Relaxed surfaces of TlTa2S4 (Pmc21)

Miller indices refer to the conventional cell with roughly a = 8.2 Å, b = 6.7 Å, c = 5.8 Å. A slab's termination, or an adsorbate's site, needn't be the most stable one. Unless it was free, the lattice is the bulk crystal's, which may come from another functional.

A (100) slab (16 S, 8 Ta and 4 Tl atoms), relaxed in r2SCAN:
28
Lattice="5.8142 0 0 0 6.7051 0 0 0 31.2041" pbc="T T F"
Tl 2.918 0.839 7.847
S 0.946 0.837 9.98
S 3.884 2.532 9.99
S 0.97 4.193 9.97
S 3.885 5.859 9.995
Ta 2.893 0.845 11.534
Ta 0.017 2.532 11.523
Ta 2.883 4.194 11.526
Ta 0.017 5.849 11.527
S 0.956 0.842 13.072
S 3.885 2.529 13.057
S 0.976 4.179 13.082
S 3.873 5.868 13.065
Tl 2.902 1.1 15.576
Tl 5.809 5.605 15.628
S 0.966 0.837 18.139
S 3.883 2.526 18.122
S 0.978 4.176 18.147
S 3.863 5.863 18.132
Ta 2.925 0.856 19.677
Ta 5.79 2.511 19.678
Ta 2.924 4.173 19.682
Ta 5.8 5.86 19.67
S 0.978 0.846 21.209
S 3.877 2.512 21.234
S 0.977 4.174 21.214
S 3.853 5.869 21.224
Tl 0.011 5.866 23.358

A (100) slab (16 S, 8 Ta and 4 Tl atoms), relaxed in r2SCAN with the first 10 atoms held:
28
Lattice="5.8142 0 0 0 6.7051 0 0 0 28.6723" pbc="T T F"
Ta 2.906 0.846 11.526
Ta 0 2.513 11.526
Ta 2.907 4.192 11.526
Ta 5.813 5.859 11.526
S 0.963 0.836 13.07
S 3.883 2.528 13.066
S 0.976 4.177 13.066
S 3.87 5.87 13.07
Tl 2.907 1.105 15.602
Tl 0 5.6 15.602
Tl 2.906 1.061 7.86
Tl 5.813 5.645 7.86
S 0.949 0.849 9.965
S 3.896 2.55 9.978
S 0.989 4.155 9.978
S 3.856 5.856 9.965
S 0.959 0.84 18.108
S 3.88 2.528 18.118
S 0.973 4.177 18.118
S 3.867 5.865 18.108
Ta 2.904 0.843 19.668
Ta 5.811 2.515 19.674
Ta 2.904 4.19 19.674
Ta 5.811 5.863 19.668
S 0.965 0.834 21.192
S 3.873 2.513 21.198
S 0.966 4.192 21.198
S 3.873 5.871 21.192
